Relaxed structures from a DFT study of the Al adatom on Al-terminated C2/m CuAl(110)

They can include metastable forms and reference structures, such as a clean host or a free molecule. Learned potentials proposed many of the starting structures, and made any amorphous part.

The clean face (13 Al and 11 Cu atoms), relaxed in r2SCAN with the first 11 atoms held:
24
Lattice="6.3232 0 0 -2.6113 5.7622 0 0 0 24" pbc="T T F"
Cu 2.035 2.912 6.5
Al 4.3 4.422 6.949
Al 3.817 1.618 7.41
Al 0.722 4.576 7.87
Cu 5.598 0.325 8.319
Al 1.253 1.687 8.703
Cu 2.939 3.515 8.879
Cu -1.304 4.92 9.288
Cu 3.387 0.563 9.696
Al 5.072 2.392 9.873
Cu 0.728 3.753 10.257
Al 3.021 5.261 10.726
Al 2.532 2.445 11.174
Al -0.576 5.447 11.689
Cu 4.305 1.133 12.089
Al 0.003 2.527 12.357
Cu 1.68 4.348 12.595
Cu 3.709 5.746 13.159
Cu 1.974 1.435 13.585
Al 3.812 3.188 13.611
Cu -0.495 4.482 14.011
Al 4.005 0.308 14.515
Al -0.331 1.857 14.952
Al 1.573 3.505 15.067

A slab (39 Al and 33 Cu atoms), relaxed in r2SCAN with the first 33 atoms held:
72
Lattice="10.0351 5.7622 0 -8.9345 5.7622 0 0 0 24" pbc="T T F"
Cu -4.288 2.912 6.5
Cu 2.035 2.912 6.5
Cu -0.576 8.674 6.5
Al -2.023 4.422 6.949
Al 4.3 4.422 6.949
Al 1.688 10.184 6.949
Al -2.507 1.618 7.41
Al -5.118 7.38 7.41
Al 1.205 7.38 7.41
Al -5.601 4.576 7.87
Al 0.722 4.576 7.87
Al 7.045 4.576 7.87
Cu -3.337 6.087 8.319
Cu 2.986 6.087 8.319
Cu 9.309 6.087 8.319
Al 1.253 1.687 8.703
Al -1.358 7.449 8.703
Al 4.965 7.449 8.703
Cu -3.384 3.515 8.879
Cu 2.939 3.515 8.879
Cu 0.328 9.277 8.879
Cu -7.628 4.92 9.288
Cu -1.304 4.92 9.288
Cu 5.019 4.92 9.288
Cu -5.548 6.326 9.696
Cu 0.775 6.326 9.696
Cu 7.098 6.326 9.696
Al -1.251 2.392 9.873
Al -3.862 8.154 9.873
Al 2.461 8.154 9.873
Cu -5.595 3.753 10.257
Cu 0.728 3.753 10.257
Cu -1.883 9.516 10.257
Al -3.303 5.263 10.725
Al 3.02 5.263 10.725
Al 0.409 11.025 10.725
Al -3.791 2.445 11.175
Al 2.532 2.445 11.175
Al -0.079 8.207 11.175
Al -6.899 5.446 11.689
Al -0.575 5.446 11.689
Al 5.748 5.446 11.689
Cu -4.63 6.897 12.092
Cu 1.693 6.897 12.092
Cu 8.017 6.897 12.092
Al 0.006 2.525 12.36
Al -2.605 8.287 12.36
Al 3.718 8.287 12.36
Cu -4.641 4.351 12.595
Cu 1.682 4.351 12.595
Cu -0.929 10.113 12.595
Cu -2.613 5.747 13.159
Cu 3.71 5.747 13.159
Cu 1.099 11.509 13.159
Cu 1.98 1.428 13.584
Al -2.508 3.188 13.611
Al 3.815 3.187 13.611
Cu -0.631 7.19 13.584
Cu 5.692 7.19 13.584
Al 1.204 8.95 13.611
Cu -6.816 4.484 14.011
Cu -0.493 4.484 14.011
Cu 5.831 4.484 14.011
Al -4.925 6.067 14.521
Al 1.399 6.067 14.521
Al 7.722 6.067 14.521
Al -0.325 1.854 14.958
Al -2.937 7.617 14.958
Al 3.386 7.617 14.958
Al -4.745 3.502 15.066
Al 1.578 3.502 15.066
Al -1.033 9.264 15.066

A slab (40 Al and 33 Cu atoms), relaxed in r2SCAN with the first 33 atoms held:
73
Lattice="10.0351 5.7622 0 -8.9345 5.7622 0 0 0 24" pbc="T T F"
Cu -4.288 2.912 6.5
Cu 2.035 2.912 6.5
Cu -0.576 8.674 6.5
Al -2.023 4.422 6.949
Al 4.3 4.422 6.949
Al 1.688 10.184 6.949
Al -2.507 1.618 7.41
Al -5.118 7.38 7.41
Al 1.205 7.38 7.41
Al -5.601 4.576 7.87
Al 0.722 4.576 7.87
Al 7.045 4.576 7.87
Cu -3.337 6.087 8.319
Cu 2.986 6.087 8.319
Cu 9.309 6.087 8.319
Al 1.253 1.687 8.703
Al -1.358 7.449 8.703
Al 4.965 7.449 8.703
Cu -3.384 3.515 8.879
Cu 2.939 3.515 8.879
Cu 0.328 9.277 8.879
Cu -7.628 4.92 9.288
Cu -1.304 4.92 9.288
Cu 5.019 4.92 9.288
Cu -5.548 6.326 9.696
Cu 0.775 6.326 9.696
Cu 7.098 6.326 9.696
Al -1.251 2.392 9.873
Al -3.862 8.154 9.873
Al 2.461 8.154 9.873
Cu -5.595 3.753 10.257
Cu 0.728 3.753 10.257
Cu -1.883 9.516 10.257
Al 3.01 5.245 10.722
Al -3.285 5.263 10.722
Al 0.401 11.024 10.733
Al -3.79 2.449 11.178
Al 2.533 2.447 11.161
Al -0.09 8.215 11.186
Al -0.545 5.431 11.714
Al 5.753 5.428 11.691
Al -6.9 5.46 11.7
Cu 1.694 6.912 12.049
Cu -4.618 6.897 12.072
Cu 8.003 6.88 12.084
Al 0.001 2.505 12.329
Al -2.619 8.318 12.391
Al 3.718 8.305 12.396
Cu 1.711 4.311 12.648
Cu -4.641 4.381 12.583
Cu -0.941 10.117 12.642
Cu 3.717 5.796 13.083
Cu -2.602 5.743 13.157
Cu 1.105 11.519 13.174
Cu 1.975 1.49 13.583
Al -2.477 3.184 13.604
Al 3.841 3.169 13.57
Cu -0.641 7.213 13.581
Cu 5.719 7.207 13.581
Al 1.221 8.928 13.658
Cu -6.812 4.51 14.02
Cu -0.445 4.45 14.038
Cu 5.795 4.536 14.126
Al -4.937 6.11 14.517
Al 1.4 6.09 14.451
Al 7.768 6.093 14.541
Al -0.27 1.91 14.962
Al -4.704 3.544 15.029
Al -2.894 7.576 14.996
Al 3.42 7.652 15.043
Al -1.036 9.278 15.114
Al 1.663 3.53 15.234
Al 3.78 5.059 15.596

A slab (40 Al and 33 Cu atoms), relaxed in r2SCAN with the first 33 atoms held:
73
Lattice="10.0351 5.7622 0 -8.9345 5.7622 0 0 0 24" pbc="T T F"
Cu -4.288 2.912 6.5
Cu 2.035 2.912 6.5
Cu -0.576 8.674 6.5
Al -2.023 4.422 6.949
Al 4.3 4.422 6.949
Al 1.688 10.184 6.949
Al -2.507 1.618 7.41
Al -5.118 7.38 7.41
Al 1.205 7.38 7.41
Al -5.601 4.576 7.87
Al 0.722 4.576 7.87
Al 7.045 4.576 7.87
Cu -3.337 6.087 8.319
Cu 2.986 6.087 8.319
Cu 9.309 6.087 8.319
Al 1.253 1.687 8.703
Al -1.358 7.449 8.703
Al 4.965 7.449 8.703
Cu -3.384 3.515 8.879
Cu 2.939 3.515 8.879
Cu 0.328 9.277 8.879
Cu -7.628 4.92 9.288
Cu -1.304 4.92 9.288
Cu 5.019 4.92 9.288
Cu -5.548 6.326 9.696
Cu 0.775 6.326 9.696
Cu 7.098 6.326 9.696
Al -1.251 2.392 9.873
Al -3.862 8.154 9.873
Al 2.461 8.154 9.873
Cu -5.595 3.753 10.257
Cu 0.728 3.753 10.257
Cu -1.883 9.516 10.257
Al -3.312 5.245 10.722
Al 3.012 5.261 10.733
Al 0.427 11.025 10.722
Al -3.79 2.447 11.161
Al 2.521 2.453 11.186
Al -0.078 8.211 11.178
Al -6.869 5.432 11.714
Al -0.57 5.428 11.692
Al 5.746 5.46 11.699
Cu -4.629 6.913 12.049
Cu 1.68 6.881 12.084
Cu 8.029 6.897 12.072
Al 3.712 8.268 12.329
Al -0.008 2.555 12.392
Al -2.606 8.306 12.396
Cu -4.613 4.311 12.648
Cu 1.67 4.354 12.642
Cu -0.93 10.145 12.583
Cu -2.606 5.796 13.083
Cu 3.715 5.758 13.173
Cu 1.11 11.505 13.157
Cu 1.971 1.451 13.582
Al -2.482 3.17 13.569
Cu -0.604 7.208 13.582
Cu 5.687 7.253 13.581
Al 1.234 8.947 13.605
Al 3.832 3.167 13.658
Cu -6.769 4.451 14.037
Cu 5.833 4.511 14.02
Cu -0.528 4.536 14.126
Al -4.923 6.09 14.451
Al 1.444 6.093 14.541
Al 7.709 6.111 14.516
Al -0.283 1.814 14.998
Al -2.902 7.651 15.044
Al 3.44 7.672 14.961
Al -0.993 9.307 15.029
Al 1.576 3.516 15.114
Al -4.66 3.53 15.234
Al -2.542 5.06 15.596

A slab (40 Al and 33 Cu atoms), relaxed in r2SCAN with the first 33 atoms held:
73
Lattice="10.0351 5.7622 0 -8.9345 5.7622 0 0 0 24" pbc="T T F"
Cu -4.288 2.912 6.5
Cu 2.035 2.912 6.5
Cu -0.576 8.674 6.5
Al -2.023 4.422 6.949
Al 4.3 4.422 6.949
Al 1.688 10.184 6.949
Al -2.507 1.618 7.41
Al -5.118 7.38 7.41
Al 1.205 7.38 7.41
Al -5.601 4.576 7.87
Al 0.722 4.576 7.87
Al 7.045 4.576 7.87
Cu -3.337 6.087 8.319
Cu 2.986 6.087 8.319
Cu 9.309 6.087 8.319
Al 1.253 1.687 8.703
Al -1.358 7.449 8.703
Al 4.965 7.449 8.703
Cu -3.384 3.515 8.879
Cu 2.939 3.515 8.879
Cu 0.328 9.277 8.879
Cu -7.628 4.92 9.288
Cu -1.304 4.92 9.288
Cu 5.019 4.92 9.288
Cu -5.548 6.326 9.696
Cu 0.775 6.326 9.696
Cu 7.098 6.326 9.696
Al -1.251 2.392 9.873
Al -3.862 8.154 9.873
Al 2.461 8.154 9.873
Cu -5.595 3.753 10.257
Cu 0.728 3.753 10.257
Cu -1.883 9.516 10.257
Al 3.01 5.245 10.722
Al -3.286 5.263 10.722
Al 0.401 11.023 10.733
Al -3.79 2.449 11.178
Al 2.533 2.447 11.161
Al -0.091 8.214 11.186
Al -0.546 5.431 11.713
Al 5.753 5.428 11.691
Al -6.9 5.46 11.7
Cu 1.694 6.912 12.049
Cu -4.618 6.897 12.072
Cu 8.003 6.88 12.084
Al 0.001 2.505 12.329
Al -2.619 8.318 12.392
Al 3.717 8.304 12.396
Cu 1.71 4.311 12.648
Cu -4.642 4.381 12.583
Cu -0.941 10.116 12.642
Cu 3.717 5.795 13.083
Cu -2.602 5.743 13.157
Cu 1.104 11.519 13.174
Cu 1.975 1.49 13.583
Al -2.478 3.184 13.604
Al 3.84 3.169 13.569
Cu -0.641 7.212 13.582
Cu 5.719 7.207 13.581
Al 1.221 8.928 13.659
Cu -6.813 4.509 14.02
Cu -0.446 4.45 14.037
Cu 5.795 4.535 14.125
Al -4.938 6.109 14.517
Al 1.399 6.09 14.451
Al 7.767 6.092 14.541
Al -0.272 1.909 14.961
Al -4.705 3.543 15.029
Al -2.895 7.575 14.998
Al 3.421 7.649 15.044
Al -1.037 9.277 15.114
Al 1.662 3.53 15.235
Al 3.781 5.057 15.597

A slab (40 Al and 33 Cu atoms), relaxed in r2SCAN with the first 33 atoms held:
73
Lattice="10.0351 5.7622 0 -8.9345 5.7622 0 0 0 24" pbc="T T F"
Cu -4.288 2.912 6.5
Cu 2.035 2.912 6.5
Cu -0.576 8.674 6.5
Al -2.023 4.422 6.949
Al 4.3 4.422 6.949
Al 1.688 10.184 6.949
Al -2.507 1.618 7.41
Al -5.118 7.38 7.41
Al 1.205 7.38 7.41
Al -5.601 4.576 7.87
Al 0.722 4.576 7.87
Al 7.045 4.576 7.87
Cu -3.337 6.087 8.319
Cu 2.986 6.087 8.319
Cu 9.309 6.087 8.319
Al 1.253 1.687 8.703
Al -1.358 7.449 8.703
Al 4.965 7.449 8.703
Cu -3.384 3.515 8.879
Cu 2.939 3.515 8.879
Cu 0.328 9.277 8.879
Cu -7.628 4.92 9.288
Cu -1.304 4.92 9.288
Cu 5.019 4.92 9.288
Cu -5.548 6.326 9.696
Cu 0.775 6.326 9.696
Cu 7.098 6.326 9.696
Al -1.251 2.392 9.873
Al -3.862 8.154 9.873
Al 2.461 8.154 9.873
Cu -5.595 3.753 10.257
Cu 0.728 3.753 10.257
Cu -1.883 9.516 10.257
Al -3.313 5.245 10.722
Al 3.012 5.261 10.733
Al 0.426 11.025 10.722
Al -3.79 2.447 11.161
Al 2.521 2.452 11.186
Al -0.078 8.211 11.178
Al -6.869 5.431 11.713
Al -0.57 5.428 11.691
Al 5.746 5.459 11.7
Cu -4.629 6.912 12.049
Cu 1.68 6.88 12.084
Cu 8.028 6.897 12.072
Al 3.713 8.267 12.328
Al -0.008 2.556 12.392
Al -2.606 8.304 12.396
Cu -4.614 4.311 12.648
Cu 1.67 4.354 12.642
Cu -0.93 10.143 12.583
Cu -2.607 5.795 13.083
Cu 3.716 5.757 13.174
Cu 1.11 11.505 13.157
Cu 1.97 1.45 13.581
Al -2.483 3.169 13.569
Cu -0.604 7.207 13.581
Cu 5.687 7.252 13.583
Al 1.233 8.946 13.605
Al 3.832 3.166 13.657
Cu -6.77 4.45 14.036
Cu 5.833 4.508 14.02
Cu -0.528 4.536 14.126
Al -4.924 6.09 14.451
Al 1.444 6.092 14.541
Al 7.709 6.109 14.516
Al -0.284 1.812 14.997
Al -2.904 7.649 15.044
Al 3.44 7.672 14.961
Al -0.993 9.304 15.029
Al 1.574 3.514 15.113
Al -4.661 3.53 15.234
Al -2.544 5.057 15.597

A slab (40 Al and 33 Cu atoms), relaxed in r2SCAN with the first 33 atoms held:
73
Lattice="10.0351 5.7622 0 -8.9345 5.7622 0 0 0 24" pbc="T T F"
Cu -4.288 2.912 6.5
Cu 2.035 2.912 6.5
Cu -0.576 8.674 6.5
Al -2.023 4.422 6.949
Al 4.3 4.422 6.949
Al 1.688 10.184 6.949
Al -2.507 1.618 7.41
Al -5.118 7.38 7.41
Al 1.205 7.38 7.41
Al -5.601 4.576 7.87
Al 0.722 4.576 7.87
Al 7.045 4.576 7.87
Cu -3.337 6.087 8.319
Cu 2.986 6.087 8.319
Cu 9.309 6.087 8.319
Al 1.253 1.687 8.703
Al -1.358 7.449 8.703
Al 4.965 7.449 8.703
Cu -3.384 3.515 8.879
Cu 2.939 3.515 8.879
Cu 0.328 9.277 8.879
Cu -7.628 4.92 9.288
Cu -1.304 4.92 9.288
Cu 5.019 4.92 9.288
Cu -5.548 6.326 9.696
Cu 0.775 6.326 9.696
Cu 7.098 6.326 9.696
Al -1.251 2.392 9.873
Al -3.862 8.154 9.873
Al 2.461 8.154 9.873
Cu -5.595 3.753 10.257
Cu 0.728 3.753 10.257
Cu -1.883 9.516 10.257
Al -3.314 5.256 10.734
Al 3.016 5.269 10.721
Al 0.378 11.022 10.689
Al 2.536 2.459 11.153
Al -0.073 8.213 11.184
Al 6.204 8.193 11.157
Al -6.889 5.398 11.65
Al 5.754 5.443 11.68
Al -0.573 5.452 11.696
Cu -4.616 6.92 12.094
Cu 1.692 6.896 12.101
Cu 8.008 6.927 12.083
Al -2.587 8.308 12.369
Al 3.692 8.317 12.4
Al -0.009 2.511 12.526
Cu -4.685 4.384 12.634
Cu 1.661 4.36 12.59
Cu -0.923 10.126 12.603
Cu 1.12 11.502 13.022
Cu -2.607 5.817 13.134
Cu 3.717 5.761 13.138
Cu 2.112 1.425 13.408
Al -2.569 3.292 13.479
Al 3.822 3.249 13.621
Cu -0.599 7.204 13.624
Cu 5.713 7.191 13.552
Al 1.211 8.95 13.643
Cu 5.86 4.534 14.019
Cu -6.844 4.534 14.111
Cu -0.532 4.551 14.055
Al 1.445 6.008 14.544
Al 7.866 6.106 14.496
Al -4.898 6.062 14.573
Al 1.448 3.304 14.958
Al 3.444 7.55 14.998
Al -2.95 7.666 14.97
Al -4.721 3.476 15.118
Al -1.027 9.293 15.104
Al 0.792 0.533 15.319
Al -0.974 2.477 15.465

A slab (40 Al and 33 Cu atoms), relaxed in r2SCAN with the first 33 atoms held:
73
Lattice="10.0351 5.7622 0 -8.9345 5.7622 0 0 0 24" pbc="T T F"
Cu -4.288 2.912 6.5
Cu 2.035 2.912 6.5
Cu -0.576 8.674 6.5
Al -2.023 4.422 6.949
Al 4.3 4.422 6.949
Al 1.688 10.184 6.949
Al -2.507 1.618 7.41
Al -5.118 7.38 7.41
Al 1.205 7.38 7.41
Al -5.601 4.576 7.87
Al 0.722 4.576 7.87
Al 7.045 4.576 7.87
Cu -3.337 6.087 8.319
Cu 2.986 6.087 8.319
Cu 9.309 6.087 8.319
Al 1.253 1.687 8.703
Al -1.358 7.449 8.703
Al 4.965 7.449 8.703
Cu -3.384 3.515 8.879
Cu 2.939 3.515 8.879
Cu 0.328 9.277 8.879
Cu -7.628 4.92 9.288
Cu -1.304 4.92 9.288
Cu 5.019 4.92 9.288
Cu -5.548 6.326 9.696
Cu 0.775 6.326 9.696
Cu 7.098 6.326 9.696
Al -1.251 2.392 9.873
Al -3.862 8.154 9.873
Al 2.461 8.154 9.873
Cu -5.595 3.753 10.257
Cu 0.728 3.753 10.257
Cu -1.883 9.516 10.257
Al -3.295 5.262 10.737
Al 3.015 5.252 10.722
Al 0.414 11.024 10.728
Al -3.783 2.44 11.165
Al 2.537 2.443 11.174
Al -0.084 8.21 11.172
Al -0.577 5.449 11.723
Al 5.744 5.441 11.685
Al -6.884 5.456 11.708
Cu -4.626 6.891 12.095
Cu 1.693 6.897 12.062
Cu 8.017 6.879 12.089
Al 0.022 2.491 12.328
Al -2.611 8.299 12.339
Al 3.724 8.267 12.347
Cu -4.635 4.317 12.596
Cu 1.68 4.344 12.623
Cu -0.923 10.108 12.606
Cu 3.705 5.777 13.142
Cu -2.633 5.77 13.219
Cu 1.114 11.51 13.168
Al 3.815 3.255 13.512
Cu 2.009 1.437 13.648
Al -2.49 3.181 13.598
Cu -0.66 7.227 13.593
Cu 5.714 7.188 13.566
Al 1.195 8.942 13.602
Cu -6.813 4.421 14.002
Cu -0.474 4.456 14.048
Cu 5.837 4.515 14.012
Al -4.899 5.948 14.491
Al 1.367 6.13 14.479
Al 7.749 6.086 14.532
Al -0.294 1.892 14.932
Al 3.379 7.613 14.956
Al -2.99 7.69 14.951
Al -4.712 3.421 15.093
Al -1.024 9.288 15.084
Al 1.589 3.627 15.191
Al 3.468 2.183 16.064

A slab (40 Al and 33 Cu atoms), relaxed in r2SCAN with the first 33 atoms held:
73
Lattice="10.0351 5.7622 0 -8.9345 5.7622 0 0 0 24" pbc="T T F"
Cu -4.288 2.912 6.5
Cu 2.035 2.912 6.5
Cu -0.576 8.674 6.5
Al -2.023 4.422 6.949
Al 4.3 4.422 6.949
Al 1.688 10.184 6.949
Al -2.507 1.618 7.41
Al -5.118 7.38 7.41
Al 1.205 7.38 7.41
Al -5.601 4.576 7.87
Al 0.722 4.576 7.87
Al 7.045 4.576 7.87
Cu -3.337 6.087 8.319
Cu 2.986 6.087 8.319
Cu 9.309 6.087 8.319
Al 1.253 1.687 8.703
Al -1.358 7.449 8.703
Al 4.965 7.449 8.703
Cu -3.384 3.515 8.879
Cu 2.939 3.515 8.879
Cu 0.328 9.277 8.879
Cu -7.628 4.92 9.288
Cu -1.304 4.92 9.288
Cu 5.019 4.92 9.288
Cu -5.548 6.326 9.696
Cu 0.775 6.326 9.696
Cu 7.098 6.326 9.696
Al -1.251 2.392 9.873
Al -3.862 8.154 9.873
Al 2.461 8.154 9.873
Cu -5.595 3.753 10.257
Cu 0.728 3.753 10.257
Cu -1.883 9.516 10.257
Al 3.019 5.263 10.734
Al 0.393 11.012 10.683
Al -3.329 5.234 10.752
Al 6.189 8.168 11.117
Al 2.529 2.455 11.185
Al -0.073 8.218 11.184
Al -6.852 5.399 11.686
Al -0.577 5.459 11.683
Al 5.754 5.452 11.69
Cu 8.036 6.916 12.036
Cu -4.638 6.913 12.118
Cu 1.683 6.886 12.092
Al 3.682 8.3 12.348
Al -2.611 8.33 12.37
Al 0.022 2.489 12.549
Cu 1.67 4.362 12.625
Cu -0.923 10.127 12.604
Cu -4.669 4.329 12.705
Cu 1.128 11.459 13.011
Cu -2.605 5.871 13.132
Al -2.47 3.355 13.207
Cu 3.731 5.786 13.165
Cu 5.737 7.276 13.518
Cu 2.097 1.395 13.552
Cu -0.57 7.242 13.616
Al 3.794 3.254 13.682
Al 1.266 8.933 13.677
Cu 5.86 4.545 14.022
Cu -0.543 4.636 14.035
Cu -6.815 4.56 14.159
Al 7.841 6.187 14.461
Al -4.827 6.033 14.601
Al 1.523 6.05 14.551
Al 1.245 3.33 15.015
Al -2.924 7.704 14.98
Al 3.567 7.71 14.976
Al -1.001 9.354 15.087
Al 0.408 0.783 15.256
Al -4.308 3.439 15.297
Al -1.493 2.84 15.641

A slab (40 Al and 33 Cu atoms), relaxed in r2SCAN with the first 33 atoms held:
73
Lattice="10.0351 5.7622 0 -8.9345 5.7622 0 0 0 24" pbc="T T F"
Cu -4.288 2.912 6.5
Cu 2.035 2.912 6.5
Cu -0.576 8.674 6.5
Al -2.023 4.422 6.949
Al 4.3 4.422 6.949
Al 1.688 10.184 6.949
Al -2.507 1.618 7.41
Al -5.118 7.38 7.41
Al 1.205 7.38 7.41
Al -5.601 4.576 7.87
Al 0.722 4.576 7.87
Al 7.045 4.576 7.87
Cu -3.337 6.087 8.319
Cu 2.986 6.087 8.319
Cu 9.309 6.087 8.319
Al 1.253 1.687 8.703
Al -1.358 7.449 8.703
Al 4.965 7.449 8.703
Cu -3.384 3.515 8.879
Cu 2.939 3.515 8.879
Cu 0.328 9.277 8.879
Cu -7.628 4.92 9.288
Cu -1.304 4.92 9.288
Cu 5.019 4.92 9.288
Cu -5.548 6.326 9.696
Cu 0.775 6.326 9.696
Cu 7.098 6.326 9.696
Al -1.251 2.392 9.873
Al -3.862 8.154 9.873
Al 2.461 8.154 9.873
Cu -5.595 3.753 10.257
Cu 0.728 3.753 10.257
Cu -1.883 9.516 10.257
Al -3.353 5.259 10.687
Al 3.016 5.263 10.737
Al 0.374 11.026 10.683
Al 2.484 2.442 11.155
Al -3.794 2.46 11.195
Al -0.074 8.226 11.158
Al -6.873 5.412 11.647
Al -0.574 5.42 11.623
Al 5.755 5.459 11.701
Cu 1.714 6.924 12.101
Cu 8.014 6.915 12.108
Cu -4.648 6.951 12.086
Al 3.728 8.337 12.418
Al -2.641 8.301 12.541
Al -0.055 2.55 12.564
Cu -4.661 4.388 12.623
Cu 1.628 4.389 12.623
Cu -0.956 10.117 12.587
Cu -2.612 5.782 12.987
Cu 1.118 11.474 12.996
Cu 3.728 5.834 13.144
Cu -0.488 7.195 13.409
Cu 2.063 1.414 13.459
Al -2.512 3.239 13.639
Al 3.707 3.332 13.567
Al 1.214 9.001 13.646
Cu 5.766 7.213 13.671
Cu -0.572 4.668 14.044
Cu -6.84 4.636 14.103
Cu 5.809 4.588 14.067
Al 7.89 6.037 14.53
Al -4.768 6.142 14.512
Al 1.452 6.006 14.581
Al 1.233 3.313 15.016
Al 3.371 7.638 15.014
Al -1.164 9.079 14.959
Al -4.768 3.545 15.096
Al 0.359 0.891 15.214
Al -1.878 6.338 15.292
Al -3.585 8.3 15.489

A slab (40 Al and 33 Cu atoms), relaxed in r2SCAN with the first 33 atoms held:
73
Lattice="10.0351 5.7622 0 -8.9345 5.7622 0 0 0 24" pbc="T T F"
Cu -4.288 2.912 6.5
Cu 2.035 2.912 6.5
Cu -0.576 8.674 6.5
Al -2.023 4.422 6.949
Al 4.3 4.422 6.949
Al 1.688 10.184 6.949
Al -2.507 1.618 7.41
Al -5.118 7.38 7.41
Al 1.205 7.38 7.41
Al -5.601 4.576 7.87
Al 0.722 4.576 7.87
Al 7.045 4.576 7.87
Cu -3.337 6.087 8.319
Cu 2.986 6.087 8.319
Cu 9.309 6.087 8.319
Al 1.253 1.687 8.703
Al -1.358 7.449 8.703
Al 4.965 7.449 8.703
Cu -3.384 3.515 8.879
Cu 2.939 3.515 8.879
Cu 0.328 9.277 8.879
Cu -7.628 4.92 9.288
Cu -1.304 4.92 9.288
Cu 5.019 4.92 9.288
Cu -5.548 6.326 9.696
Cu 0.775 6.326 9.696
Cu 7.098 6.326 9.696
Al -1.251 2.392 9.873
Al -3.862 8.154 9.873
Al 2.461 8.154 9.873
Cu -5.595 3.753 10.257
Cu 0.728 3.753 10.257
Cu -1.883 9.516 10.257
Al -3.324 5.273 10.732
Al 3.022 5.269 10.712
Al 0.374 11.017 10.691
Al 2.536 2.449 11.202
Al -0.064 8.236 11.177
Al 6.233 8.209 11.18
Al -6.864 5.407 11.652
Al 5.755 5.429 11.691
Al -0.579 5.486 11.684
Cu 1.696 6.911 12.081
Cu 8.012 6.911 12.096
Cu -4.674 6.873 12.17
Al -2.623 8.279 12.32
Al -0.003 2.575 12.387
Al 3.688 8.322 12.398
Cu -4.65 4.334 12.645
Cu 1.665 4.399 12.588
Cu -0.914 10.098 12.637
Cu 0.05 0.077 12.963
Cu -2.593 5.78 13.139
Cu 3.707 5.758 13.13
Cu 5.676 7.198 13.547
Al -2.546 3.214 13.632
Al 3.783 3.233 13.61
Cu -0.651 7.282 13.564
Al 1.217 8.952 13.694
Al 1.953 1.219 14.008
Cu -0.512 4.502 14.008
Cu 5.848 4.451 14.017
Cu -6.799 4.501 14.113
Al 1.34 6.132 14.505
Al 7.653 6.091 14.521
Al -4.668 5.871 14.685
Al -2.905 7.707 14.942
Al -0.458 1.997 15.047
Al 3.403 7.528 14.992
Al 1.557 3.606 15.107
Al -4.734 3.356 15.206
Al -0.97 9.314 15.248
Cu 0.892 10.93 15.245
